Relaxed point defects in Ho2ZnTe2S2O14 (P-1)

Each is one defect in a periodic cell, named by the atoms that it adds and removes. Nearby atoms may have rearranged, and its site needn't be the most stable one. Unless it was free, the lattice is the bulk crystal's, which may come from another functional.

One O vacancy (Ho8O55S8Te8Zn4, charge +2), loosely relaxed in r2SCAN:
83
Lattice="5.8618 7.7416 -0.0058 -6.9189 4.4245 -6.9795 -8.1479 3.351 6.9398" pbc="T T T"
O -5.213 4.357 -5.724
S -7.408 7.171 -5.235
S -2.228 7.235 -5.179
O -6.562 8.375 -5.191
O -1.988 11.497 -5.241
O -3.588 7.728 -4.84
O 0.943 10.022 -4.162
O -6.862 6.313 -4.132
O -1.68 6.408 -4.059
Ho -6.364 3.999 -3.614
Ho -5.865 11.965 -3.548
Ho 0.078 8.054 -3.373
Ho -5.229 7.841 -3.29
O -9.883 5.858 -2.962
O -4.688 5.639 -2.878
O -6.368 9.832 -2.818
O -1.334 9.797 -2.79
O -7.87 4.761 -2.061
O -2.606 4.689 -1.997
S -9.296 5.037 -1.858
O -4.204 11.51 -1.946
O -7.363 12.484 -1.946
S 1.176 5.006 -1.767
O -3.651 8.401 -1.822
O -8.813 8.498 -1.826
O -4.739 3.629 -1.671
S -4.03 4.921 -1.73
O 1.596 8.368 -1.691
O -1.043 7.745 -1.18
O -6.281 7.759 -1.185
O -11.473 7.87 -1.244
Te -2.136 9.295 -1.159
Te -7.284 9.385 -1.201
Te -2.869 1.681 -1.075
O 4.016 7.684 -0.734
O -9.481 5.723 -0.579
O -4.187 5.707 -0.513
O 1.06 5.727 -0.493
O -8.959 13.573 -0.527
Zn -9.862 7.817 -0.043
Zn -4.615 7.768 -0.023
Zn -14.877 7.906 -0.026
Zn 0.566 7.67 0.052
O -4.988 9.805 0.423
O -0.38 2.055 0.455
O 0.343 9.687 0.492
O -10.441 9.801 0.529
Te 3.577 6.366 0.709
Te -7.139 6.222 1.033
Te -1.889 6.163 1.118
O -2.974 7.721 1.12
O -8.218 7.781 1.103
Te -6.424 13.881 1.143
O 2.203 7.395 1.441
O -9.459 11.725 1.643
S -5.7 2.759 1.703
O -4.88 3.97 1.654
O -5.633 7.12 1.7
S -5.136 10.524 1.693
O -4.389 11.797 1.677
O -10.78 7.058 1.764
O -0.412 7.109 1.794
O -1.266 10.827 1.841
O -1.897 3.077 1.973
O -6.558 10.755 1.957
O -7.933 5.69 2.666
O -2.677 5.693 2.752
O -4.497 9.753 2.807
O 0.641 9.757 2.905
Ho -9.253 7.443 3.319
Ho -4.092 7.434 3.281
Ho -2.76 11.436 3.415
Ho -3.443 3.725 3.586
O -2.37 9.175 4.043
O -4.918 5.46 4.099
O -7.592 9.138 4.059
O -10.017 5.282 4.33
O -5.541 8.127 4.927
O -7.206 4.018 5.151
O -7.72 7.093 5.185
O -2.68 7.162 5.229
S -1.873 8.384 5.208
Te -5.668 4.985 5.741

One O vacancy (Ho8O55S8Te8Zn4, charge +1, atomic moments summing to 0.7 μB), loosely relaxed in r2SCAN:
83
Lattice="5.8618 7.7416 -0.0058 -6.9189 4.4245 -6.9795 -8.1479 3.351 6.9398" pbc="T T T"
O -5.265 4.359 -5.781
Te -3.482 10.512 -5.815
O -1.376 8.392 -5.256
S -7.397 7.172 -5.236
S -2.213 7.185 -5.181
O -6.537 8.37 -5.204
O -2.012 11.502 -5.238
O -3.61 7.565 -4.87
O 0.931 10.048 -4.194
O -6.868 6.333 -4.107
O -1.631 6.394 -4.058
Ho -6.345 4.022 -3.615
Ho -5.866 11.982 -3.585
Ho -5.205 7.87 -3.302
Ho 0.112 8.082 -3.348
O -9.885 5.865 -2.965
O -4.683 5.689 -2.883
O -6.365 9.841 -2.835
O -1.329 9.818 -2.787
O -7.873 4.771 -2.064
O -2.659 4.685 -1.971
O -4.198 11.505 -1.976
O -7.349 12.42 -2
S -9.3 5.037 -1.867
O -3.621 8.41 -1.829
O -8.793 8.49 -1.846
O -4.85 3.698 -1.671
S -4.079 4.944 -1.72
S 1.164 4.999 -1.742
O 1.631 8.387 -1.724
O -9.586 11.551 -1.74
O -11.44 7.85 -1.244
O -6.258 7.781 -1.202
O -1.018 7.766 -1.178
Te -2.113 9.31 -1.15
Te -7.278 9.392 -1.218
Te -2.726 1.607 -1.135
O -9.496 5.698 -0.578
O -4.222 5.737 -0.502
O 1.053 5.717 -0.467
O -8.858 13.513 -0.516
Zn -9.827 7.789 -0.058
Zn 0.649 7.715 0.01
Zn -4.614 7.782 -0.011
O -4.986 9.812 0.423
O -0.363 2.029 0.479
O 0.235 9.717 0.506
O -10.339 9.781 0.511
Te -7.122 6.193 1.092
Te -1.879 6.191 1.094
O -8.207 7.747 1.108
O -2.956 7.752 1.114
Te -6.441 13.906 1.105
O 2.22 7.529 1.381
S -5.767 2.772 1.731
O -4.945 3.988 1.683
O -10.81 7.107 1.73
O -5.62 7.124 1.717
S -5.136 10.521 1.701
O -4.392 11.79 1.696
O -0.391 7.109 1.767
O -1.322 10.836 1.935
O -1.88 3.106 1.978
O -6.562 10.748 1.957
O -7.91 5.695 2.72
O -2.674 5.71 2.726
O -4.512 9.736 2.809
O 0.634 9.76 2.905
Ho -9.288 7.428 3.328
Ho -4.091 7.434 3.308
Ho -3.449 3.744 3.572
Ho -2.835 11.457 3.561
O -4.887 5.461 4.139
O -7.6 9.141 4.088
O -2.377 9.135 4.064
O -10.104 5.452 4.17
O -5.565 8.091 4.932
O -7.138 3.999 5.151
O -7.753 7.097 5.21
S -1.849 8.343 5.213
Te -5.649 4.956 5.775
O -3.918 11.155 5.773
Zn -8.107 3.372 6.915

One Ho vacancy (Ho7O56S8Te8Zn4, charge -3), loosely relaxed in r2SCAN:
83
Lattice="5.8618 7.7416 -0.0058 -6.9189 4.4245 -6.9795 -8.1479 3.351 6.9398" pbc="T T T"
Te -3.508 10.62 -5.876
O -1.973 11.557 -5.311
O -3.552 7.598 -5.167
O 0.835 10.13 -4.28
O -7.035 6.341 -4.207
O -4.238 10.442 -4.207
O -1.653 6.412 -4.136
Ho -6.395 4.157 -3.635
Ho -5.808 11.689 -3.487
Ho 0.049 8.112 -3.409
O -4.693 5.621 -2.973
O -9.953 5.764 -2.812
O -1.309 9.862 -2.819
O -6.593 9.875 -2.645
O -7.925 4.694 -1.991
O -2.656 4.694 -2.012
O 1.65 8.378 -1.897
O -7.262 12.546 -1.914
S -4.103 4.932 -1.817
O -8.837 8.36 -1.768
O -9.472 11.566 -1.759
O -4.833 3.65 -1.712
O -3.55 8.447 -1.722
S -3.469 12.745 -1.7
O -4.268 11.523 -1.588
O -11.49 7.784 -1.168
O -0.944 7.82 -1.217
Te 3.104 9.294 -1.158
Te -2.078 9.371 -1.157
Te -7.334 9.287 -1.073
O -6.393 7.665 -0.807
O -4.254 5.693 -0.565
O 1.011 5.682 -0.511
O -9.387 5.777 -0.451
O -8.883 13.567 -0.522
Zn -4.505 7.72 -0.175
Zn -0.02 0.122 -0.024
Zn 0.635 7.718 -0.035
Zn -9.818 7.787 0.004
O -0.51 2.083 0.406
O -10.15 9.765 0.395
O -4.979 9.748 0.491
O 0.305 9.746 0.516
O 2.418 7.803 0.811
Te -6.493 13.963 1.045
Te -1.807 6.072 1.139
Te -7.056 6.257 1.063
O -13.382 7.809 1.052
O -2.934 7.621 1.194
O -8.218 7.753 1.246
S -10.329 10.561 1.637
O -9.408 11.727 1.601
S -0.72 2.742 1.728
O -0.176 4.091 1.7
O -10.842 7.099 1.727
S -5.087 10.498 1.732
O -4.301 11.743 1.685
O -4.973 3.972 1.807
O -0.308 7.033 1.756
O -5.575 7.097 1.829
S 0.126 10.455 1.779
O -2.194 2.837 1.939
O -1.304 10.728 1.974
O -6.5 10.802 1.995
O -7.888 5.675 2.692
O -2.605 5.591 2.771
O -4.484 9.73 2.862
O 0.681 9.655 2.91
Ho -9.302 7.412 3.317
Ho -4.006 7.392 3.307
Ho -3.438 3.64 3.635
Ho -2.804 11.498 3.557
O -7.611 9.131 4.048
O -2.307 9.15 4.052
O -10.086 5.457 4.154
O -4.777 5.445 4.252
O -5.557 8.109 4.897
O -7.725 7.071 5.148
O -7.109 4.057 5.158
S -6.985 8.34 5.15
S -1.776 8.39 5.221
O -3.878 11.146 5.64
Te -5.613 4.946 5.864

One Zn vacancy (Ho8O56S8Te8Zn3, charge -2), loosely relaxed in r2SCAN:
83
Lattice="5.8618 7.7416 -0.0058 -6.9189 4.4245 -6.9795 -8.1479 3.351 6.9398" pbc="T T T"
Te -3.462 10.719 -5.945
O -5.159 4.474 -5.787
O -1.407 8.379 -5.257
O -3.62 7.447 -5.011
O -2.178 11.603 -4.969
O -4.439 10.077 -4.413
O 0.85 10.068 -4.294
O -6.795 6.467 -4.175
O -1.63 6.364 -4.094
Ho -6.332 4.151 -3.761
Ho -5.704 11.823 -3.686
Ho -5.164 8.156 -3.471
Ho 0.101 8.141 -3.382
O -9.923 5.799 -2.883
O -4.637 5.874 -2.908
O -6.54 9.877 -2.786
O -1.298 9.874 -2.792
O -7.824 4.839 -2.058
O -7.206 12.519 -2.095
O -2.668 4.743 -2.025
O -4.892 3.821 -1.811
S -9.255 5.01 -1.804
S -4.089 5.045 -1.799
S 1.149 5.022 -1.756
O -8.823 8.387 -1.798
O -3.621 8.453 -1.839
O 1.568 8.49 -1.782
O -9.328 11.42 -1.755
O -4.093 11.452 -1.849
S -8.625 12.726 -1.745
O -6.228 7.812 -1.217
O -1.048 7.809 -1.194
Te -7.339 9.345 -1.169
Te -2.122 9.378 -1.188
Te -2.714 1.541 -1.076
O -11.472 7.72 -1.143
O -9.434 5.676 -0.512
O -4.213 5.75 -0.517
O 1.017 5.769 -0.505
O -8.731 13.42 -0.488
Zn -9.809 7.721 -0.01
Zn -4.602 7.757 -0.025
Zn 0.608 7.794 -0.039
O -0.472 2.096 0.441
O -10.219 9.746 0.456
O -4.988 9.764 0.467
O 0.232 9.839 0.465
Te -6.487 13.974 1.026
Te -7.079 6.138 1.14
Te -1.864 6.169 1.116
O -8.152 7.707 1.144
O 2.271 7.793 1.097
O -2.975 7.703 1.167
S -0.577 2.789 1.697
O 0.126 4.095 1.707
O -10.77 7.025 1.734
O -0.38 7.128 1.749
S -10.349 10.493 1.706
S -5.113 10.469 1.749
O -5.109 4.063 1.801
O -5.58 7.063 1.79
S 0.053 10.505 1.757
O -4.309 11.694 1.763
O -1.996 2.997 2.049
O -1.378 10.676 2.01
O -6.534 10.771 1.976
O -7.905 5.641 2.742
O -2.661 5.638 2.735
O 0.72 9.715 2.836
O -4.564 9.642 2.859
Ho -9.302 7.374 3.332
Ho -4.036 7.359 3.421
Ho -3.502 3.694 3.64
Ho -2.866 11.365 3.716
O -7.571 9.152 4.045
O -2.407 9.047 4.126
O -10.052 5.447 4.245
O -4.761 5.442 4.364
O -7.026 3.91 4.921
O -5.581 8.069 4.961
O -7.792 7.135 5.208
O -4.044 11.042 5.74
Te -5.741 4.79 5.886

One Te vacancy (Ho8O56S8Te7Zn4, charge -4), loosely relaxed in r2SCAN:
83
Lattice="5.8618 7.7416 -0.0058 -6.9189 4.4245 -6.9795 -8.1479 3.351 6.9398" pbc="T T T"
Zn -1.694 11.863 -6.619
O -5.438 4.4 -5.893
O -1.468 8.344 -5.234
O -3.653 7.266 -5.06
O -2.291 11.872 -4.811
O -4.442 9.907 -4.492
Ho -4.43 11.901 -4.453
O 0.73 10.085 -4.322
O -1.638 6.301 -4.118
O -6.793 6.535 -4.13
Ho -6.403 4.182 -3.648
Ho -5.107 8.284 -3.554
Ho 0.034 8.109 -3.412
O -4.658 5.834 -2.888
O -9.705 5.878 -2.81
O -1.328 9.911 -2.751
O -6.604 9.621 -2.646
O -2.647 4.77 -2.016
O 1.586 8.448 -1.976
O -7.662 4.96 -1.851
O -3.855 11.461 -1.9
O -4.839 3.779 -1.778
S -4.075 5.03 -1.784
S 1.125 5.004 -1.804
O -3.659 8.439 -1.767
O -7.334 12.563 -1.822
S -9.127 5.05 -1.718
O -8.894 8.331 -1.688
O -9.51 11.499 -1.673
S -8.747 12.769 -1.66
O -1.051 7.819 -1.235
Te -2.143 9.375 -1.159
O -11.539 7.732 -1.139
Te 3.031 9.272 -1.09
Te -7.387 9.271 -1.036
O -6.378 7.661 -0.8
O 0.935 5.724 -0.562
O -4.212 5.732 -0.502
O -9.457 5.648 -0.425
O -9.005 13.497 -0.397
Zn 0.607 7.719 -0.09
Zn -9.883 7.696 0.024
Zn -4.549 7.735 0.009
O -10.171 9.727 0.422
O 0.195 9.898 0.433
O -0.445 2.004 0.491
O 2.379 8.154 0.522
O -4.988 9.769 0.455
Te -6.619 13.961 0.994
Te -7.048 6.21 1.111
Te -1.753 6.173 1.182
O -8.252 7.685 1.228
O -2.937 7.691 1.221
O 0.033 4.096 1.619
S -0.593 2.772 1.72
O -10.965 7.099 1.718
O -0.252 7.139 1.678
S -10.371 10.438 1.691
S -5.117 10.503 1.72
O -4.319 11.727 1.68
S -5.715 2.756 1.77
O -5.035 4.074 1.801
O -5.574 7.103 1.851
O -6.54 10.805 1.938
O -2.031 2.923 2.029
O -1.263 10.64 2.139
O -7.88 5.634 2.711
O -2.572 5.645 2.812
O -4.559 9.703 2.844
O 0.921 9.693 2.758
Ho -9.343 7.294 3.319
Ho -4.005 7.398 3.416
Ho -2.855 11.46 3.636
Ho -3.463 3.695 3.651
O -7.593 9.121 3.987
O -10.093 5.426 4.111
O -2.454 9.099 4.175
O -4.759 5.44 4.317
O -5.596 8.078 4.921
O -7.067 3.988 4.988
O -7.779 7.086 5.147
O -3.858 11.2 5.659
Te -5.728 4.866 5.854

One Te vacancy (Ho8O56S8Te7Zn4, charge -3, atomic moments summing to 0.8 μB), relaxed in r2SCAN:
83
Lattice="5.8618 7.7416 -0.0058 -6.9189 4.4245 -6.9795 -8.1479 3.351 6.9398" pbc="T T T"
Zn -1.737 11.84 -6.585
O -5.49 4.374 -5.832
O -1.399 8.351 -5.253
S -7.505 7.15 -5.246
O -3.646 7.481 -4.968
O -2.407 11.756 -4.776
Ho -4.532 12.067 -4.425
O -4.592 9.924 -4.309
O 0.764 10.061 -4.296
O -1.683 6.341 -4.091
O -6.858 6.451 -4.085
Ho -6.462 4.091 -3.634
Ho -5.195 8.057 -3.379
Ho 0.068 8.081 -3.415
O -4.679 5.783 -2.899
O -9.672 5.923 -2.82
O -6.607 9.671 -2.824
O -1.34 9.849 -2.748
O -2.673 4.724 -2.02
O 1.614 8.429 -1.962
O -3.936 11.513 -1.891
O -4.873 3.747 -1.773
O -7.685 4.911 -1.831
S -4.095 4.986 -1.778
S 1.119 4.99 -1.805
O -3.629 8.382 -1.764
O -7.335 12.531 -1.828
S -9.145 5.067 -1.709
O -8.869 8.41 -1.705
O -9.529 11.51 -1.656
S -8.744 12.767 -1.656
O -11.514 7.777 -1.155
O -1.024 7.784 -1.212
Te -7.323 9.342 -1.156
Te -2.127 9.325 -1.132
Te 3.058 9.286 -1.096
O -6.276 7.744 -1.05
O 0.958 5.715 -0.558
O -4.228 5.706 -0.509
O -9.453 5.702 -0.43
O -8.981 13.516 -0.403
Zn 0.651 7.714 -0.113
Zn -4.545 7.704 0.024
Zn -9.864 7.758 0.018
O -4.963 9.747 0.438
O 0.199 9.899 0.423
O -0.465 1.922 0.525
O 2.401 8.187 0.543
O -10.3 9.758 0.467
Te -6.618 13.975 1.018
Te -7.058 6.205 1.103
Te -1.704 6.188 1.19
O -8.214 7.719 1.189
O -2.886 7.701 1.202
O 0.14 3.991 1.633
O -10.961 7.128 1.713
O -0.186 7.14 1.694
S -10.389 10.503 1.726
S -5.095 10.491 1.697
O -4.3 11.717 1.657
S -5.706 2.763 1.755
O -5.037 4.084 1.789
O -5.563 7.114 1.793
O -6.518 10.784 1.923
O -2.015 2.967 2.017
O -1.247 10.635 2.147
O -7.874 5.647 2.695
O 0.951 9.705 2.744
O -2.551 5.685 2.815
O -4.533 9.698 2.827
Ho -9.36 7.306 3.314
Ho -3.997 7.42 3.408
Ho -3.451 3.744 3.645
Ho -2.848 11.446 3.632
O -7.618 9.108 3.993
O -10.09 5.417 4.108
O -2.442 9.098 4.173
O -4.769 5.471 4.292
O -5.607 8.072 4.894
O -7.059 3.99 4.969
O -7.792 7.078 5.153
O -3.864 11.187 5.664
Te -5.728 4.893 5.83

One S vacancy (Ho8O56S7Te8Zn4, charge -6), loosely relaxed in r2SCAN:
83
Lattice="5.8618 7.7416 -0.0058 -6.9189 4.4245 -6.9795 -8.1479 3.351 6.9398" pbc="T T T"
Te -3.516 10.567 -5.959
O -6.295 8.233 -5.387
S -7.272 7.156 -5.305
O -1.493 8.427 -5.275
O -2.023 11.489 -5.271
O -3.613 7.344 -4.9
O -4.366 10.074 -4.387
O -6.907 6.357 -4.105
O -1.533 6.411 -4.088
O 0.78 10.09 -4.139
Ho -5.516 12.047 -3.56
Ho -6.47 4.07 -3.515
O -10.284 6.04 -3.482
Ho -5.062 8.173 -3.261
Ho -0.208 8.099 -2.98
O -4.691 5.735 -2.854
O -6.625 9.758 -2.837
O -1.571 9.815 -2.809
O -2.529 4.909 -2.054
O -4.234 11.264 -2.005
O -7.265 12.474 -1.999
S -3.967 5 -1.766
O -8.878 8.45 -1.759
O 1.675 8.456 -1.795
O -9.444 11.478 -1.794
O -4.549 3.656 -1.75
O -7.493 4.34 -1.742
O -3.759 8.593 -1.693
Te -2.69 10.487 -1.339
Te -7.348 9.35 -1.165
Te -2.709 1.586 -1.068
O -0.908 7.451 -1.082
O -11.469 7.718 -1.144
O -6.322 7.765 -1.147
O 1.229 5.612 -0.477
O -4.164 5.703 -0.502
O -8.85 13.445 -0.525
Zn -9.777 7.565 -0.098
Zn -9.145 15.441 -0.078
Zn 0.608 7.8 0.021
Zn -4.543 7.865 0.003
O -9.065 5.797 0.083
O 0.064 9.797 0.372
O -0.311 1.913 0.453
O -10.228 9.738 0.486
O -5.157 9.954 0.57
Te -7.353 6.136 0.874
Te -1.774 6.323 0.889
O 2.38 7.742 0.955
O -13.382 7.731 1.087
O -8.13 7.887 1.225
O -2.847 7.863 1.156
Te -6.438 13.921 1.247
O -0.216 6.955 1.709
O -5.524 7.173 1.652
S -0.145 10.382 1.701
S -10.342 10.498 1.726
O -1.708 3.264 1.802
O -1.505 10.987 1.759
O -5.006 3.704 1.908
S -5.309 10.568 1.887
O -4.613 11.877 1.935
O -10.909 7.19 1.974
O -6.72 10.744 2.199
O -2.649 5.702 2.531
O -7.959 5.696 2.684
O -0.065 9.393 2.75
O -4.567 9.769 2.91
Ho -4.06 7.324 3.121
Ho -9.17 7.459 3.301
Ho -3.288 3.64 3.468
Ho -2.85 11.513 3.539
O -7.505 9.052 4.108
O -2.38 9.127 4.086
O -4.787 5.353 4.177
O -10.002 5.529 4.298
O -5.472 7.96 4.881
O -7.109 3.957 5.113
O -7.67 7.015 5.232
S -6.875 8.257 5.194
S -1.774 8.311 5.172
O -3.885 11.131 5.715
Te -5.588 4.857 5.785

One S vacancy (Ho8O56S7Te8Zn4, charge -5, atomic moments summing to 0.8 μB), loosely relaxed in r2SCAN:
83
Lattice="5.8618 7.7416 -0.0058 -6.9189 4.4245 -6.9795 -8.1479 3.351 6.9398" pbc="T T T"
Te -3.514 10.559 -5.949
O -6.433 8.278 -5.3
S -7.332 7.132 -5.248
O -1.459 8.408 -5.228
O -2.03 11.477 -5.237
O -3.623 7.375 -4.95
O -4.394 10.017 -4.402
O -6.894 6.319 -4.082
O -1.591 6.382 -4.069
O 0.804 10.058 -4.144
Ho -5.651 11.822 -3.553
Ho -6.412 4.043 -3.513
O -10.399 6 -3.316
Ho -5.058 8.131 -3.269
Ho -0.228 8.072 -2.965
O -4.62 5.756 -2.889
O -6.588 9.78 -2.778
O -1.537 9.812 -2.771
O -4.163 11.334 -2.097
O -2.509 4.849 -2.037
O -7.288 12.436 -1.993
O -4.581 3.683 -1.772
O -7.468 4.368 -1.777
S -3.947 5.005 -1.782
O 1.656 8.436 -1.781
O -8.861 8.455 -1.78
O -3.775 8.655 -1.717
Te -2.67 10.529 -1.34
O -11.453 7.792 -1.195
O -6.325 7.76 -1.162
Te -2.72 1.59 -1.089
Te -7.349 9.341 -1.115
O -0.934 7.413 -1.014
O 1.212 5.587 -0.461
O -4.141 5.726 -0.528
O -8.869 13.456 -0.545
Zn -9.819 7.582 -0.054
Zn -9.169 15.455 -0.058
O -9.045 5.827 0.03
Zn 0.637 7.772 0.027
Zn -4.544 7.893 -0.022
O 0.133 9.772 0.394
O -0.334 1.933 0.483
O -10.208 9.754 0.482
O -5.164 9.959 0.538
Te -7.341 6.133 0.835
Te -1.779 6.324 0.833
O 2.367 7.724 1.021
O -13.386 7.72 1.074
O -2.854 7.854 1.127
O -8.126 7.888 1.196
Te -6.451 13.907 1.235
O -5.533 7.186 1.621
O -0.257 6.966 1.722
S -0.022 10.389 1.709
S -10.344 10.495 1.73
O -1.399 10.913 1.848
O -1.803 3.131 1.907
O -4.913 3.745 1.855
O -10.898 7.176 1.923
S -5.306 10.572 1.862
O -4.609 11.879 1.898
O -6.712 10.735 2.193
O -2.662 5.705 2.531
O -7.978 5.679 2.632
O 0.212 9.433 2.793
O -4.547 9.774 2.877
Ho -4.084 7.353 3.088
Ho -9.169 7.44 3.285
Ho -3.313 3.823 3.514
Ho -2.839 11.508 3.528
O -2.328 9.15 4.044
O -7.541 9.067 4.125
O -4.839 5.405 4.161
O -10.021 5.508 4.27
O -5.478 8.005 4.864
O -7.126 3.983 5.128
O -2.585 7.086 5.148
O -7.652 7.001 5.206
S -6.884 8.261 5.191
S -1.795 8.319 5.155
O -3.9 11.134 5.728
Te -5.62 4.903 5.79

One interstitial O atom (Ho8O57S8Te8Zn4, charge -2), loosely relaxed in r2SCAN:
85
Lattice="5.8618 7.7416 -0.0058 -6.9189 4.4245 -6.9795 -8.1479 3.351 6.9398" pbc="T T T"
Te -3.378 10.681 -5.579
O -1.593 11.557 -5.561
S -2.185 7.203 -5.171
O -1.39 8.441 -5.201
O -3.593 7.462 -4.901
O -4.927 9.864 -4.593
O 0.749 10.3 -4.29
O -7.011 6.364 -4.134
O -1.565 6.409 -4.068
O -3.202 11.397 -3.817
Ho -5.512 11.752 -3.618
Ho -6.812 4.078 -3.543
Ho -5.285 8.118 -3.446
Ho 0.132 8.152 -3.377
O -4.791 5.822 -2.901
O -1.263 9.752 -2.671
O -9.866 5.942 -2.637
O -6.497 9.884 -2.645
O -7.169 12.512 -2.171
O -2.789 4.674 -2.104
O -9.34 11.482 -1.865
S -4.199 5.002 -1.813
O -3.634 8.416 -1.814
O 1.65 8.409 -1.829
O -8.818 8.503 -1.76
O -5.017 3.797 -1.727
O -7.975 4.728 -1.661
S -9.393 5.111 -1.508
O -4.419 11.691 -1.453
O -11.394 7.874 -1.267
Te -2.687 1.541 -1.162
O -0.997 7.708 -1.129
O -6.3 7.794 -1.108
Te -2.113 9.245 -1.077
Te -7.331 9.398 -1.049
O -8.703 13.462 -0.635
O -4.217 5.743 -0.539
O 1.044 5.707 -0.51
O -9.47 5.876 -0.252
Zn -4.584 7.705 -0.048
Zn 0.724 7.701 0.021
Zn -9.827 7.868 0.02
O -0.462 2.072 0.432
O -5.037 9.732 0.483
O -10.215 9.849 0.486
O 0.299 9.755 0.456
O -13.152 7.985 0.755
O 2.441 7.793 0.994
Te -7.091 6.247 1.075
Te -1.771 6.172 1.089
Te -12.331 6.323 1.08
O -2.916 7.711 1.111
O -8.145 7.826 1.194
O -4.217 11.691 1.644
S -5.673 2.744 1.726
S -0.722 2.703 1.72
O -4.932 4.013 1.699
S -5.084 10.509 1.719
O -0.073 4.02 1.803
O -5.563 7.109 1.753
O -0.318 7.136 1.764
O -10.812 7.191 1.784
O -2.168 2.838 1.926
O -1.237 10.747 1.98
O -6.476 10.916 1.974
O -7.899 5.701 2.685
O -2.618 5.657 2.693
O 0.814 9.712 2.832
O -4.543 9.718 2.857
Ho -4.015 7.399 3.323
Ho -9.301 7.443 3.35
Ho -2.787 11.462 3.512
Ho -3.447 3.723 3.618
O -2.319 9.102 3.983
O -7.538 9.171 4.037
O -10.076 5.46 4.132
O -4.803 5.478 4.191
O -5.542 8.074 4.916
O -7.076 4.062 5.067
S -1.662 8.322 5.081
O -7.753 7.121 5.151
S -6.96 8.365 5.159
O -3.862 11.119 5.573
Te -5.612 4.961 5.845
Zn -8.041 3.339 6.713

One interstitial O atom (Ho8O57S8Te8Zn4, charge -1, atomic moments summing to 0.9 μB), loosely relaxed in r2SCAN:
85
Lattice="5.8618 7.7416 -0.0058 -6.9189 4.4245 -6.9795 -8.1479 3.351 6.9398" pbc="T T T"
Te -3.451 10.62 -5.681
O -1.72 11.674 -5.514
S -2.218 7.204 -5.169
O -1.47 8.476 -5.172
O -3.633 7.417 -4.889
O -4.819 9.878 -4.487
O 0.763 10.235 -4.302
O -6.962 6.369 -4.133
O -1.559 6.419 -4.081
O -3.07 11.305 -3.908
Ho -5.61 11.801 -3.636
Ho -6.628 4.071 -3.534
Ho -5.286 8.075 -3.379
Ho 0.121 8.134 -3.373
O -4.798 5.768 -2.883
O -9.856 5.896 -2.731
O -6.52 9.898 -2.669
O -1.221 9.782 -2.632
O -2.729 4.729 -2.091
O -7.197 12.538 -2.117
S -4.147 4.987 -1.79
O -3.614 8.405 -1.811
O 1.647 8.403 -1.815
O -8.828 8.492 -1.767
O -9.369 11.513 -1.82
O -4.903 3.737 -1.719
O -7.914 4.76 -1.748
S -9.345 5.093 -1.59
O -4.319 11.627 -1.577
O -11.421 7.867 -1.252
Te -2.705 1.58 -1.181
O -1.004 7.696 -1.122
O -6.288 7.803 -1.134
Te -2.1 9.241 -1.061
Te -7.34 9.394 -1.071
O -8.742 13.502 -0.587
O -4.217 5.73 -0.527
O 1.057 5.704 -0.502
O -9.476 5.846 -0.337
Zn -4.587 7.715 -0.041
Zn 0.701 7.714 0
Zn -9.831 7.861 0
O -0.422 2.102 0.431
O -5.033 9.745 0.469
O 0.282 9.755 0.46
O -10.225 9.867 0.483
O -13.252 7.907 0.84
Te -7.095 6.238 1.083
Te -1.792 6.169 1.102
Te -12.325 6.284 1.06
O -2.921 7.712 1.117
O 2.363 7.735 1.089
O -8.162 7.809 1.175
O -4.244 11.713 1.64
S -5.694 2.749 1.727
S -0.669 2.724 1.728
O -4.945 4.013 1.702
O -5.573 7.115 1.745
S -5.094 10.517 1.708
O -0.01 4.036 1.819
O -0.333 7.127 1.771
O -10.829 7.189 1.762
O -2.114 2.869 1.938
O -1.257 10.753 1.98
O -6.492 10.9 1.969
O -7.903 5.695 2.688
O -2.622 5.657 2.711
O -4.537 9.732 2.846
O 0.789 9.715 2.837
Ho -9.287 7.449 3.326
Ho -4.014 7.414 3.31
Ho -2.803 11.464 3.514
Ho -3.452 3.72 3.61
O -2.335 9.128 4.019
O -7.541 9.174 4.048
O -10.101 5.475 4.119
O -4.812 5.488 4.177
O -5.538 8.078 4.913
O -7.099 4.069 5.08
O -7.747 7.119 5.148
S -1.695 8.353 5.128
S -6.956 8.364 5.161
O -3.872 11.153 5.622
Te -5.615 4.967 5.807
Zn -8.055 3.398 6.742
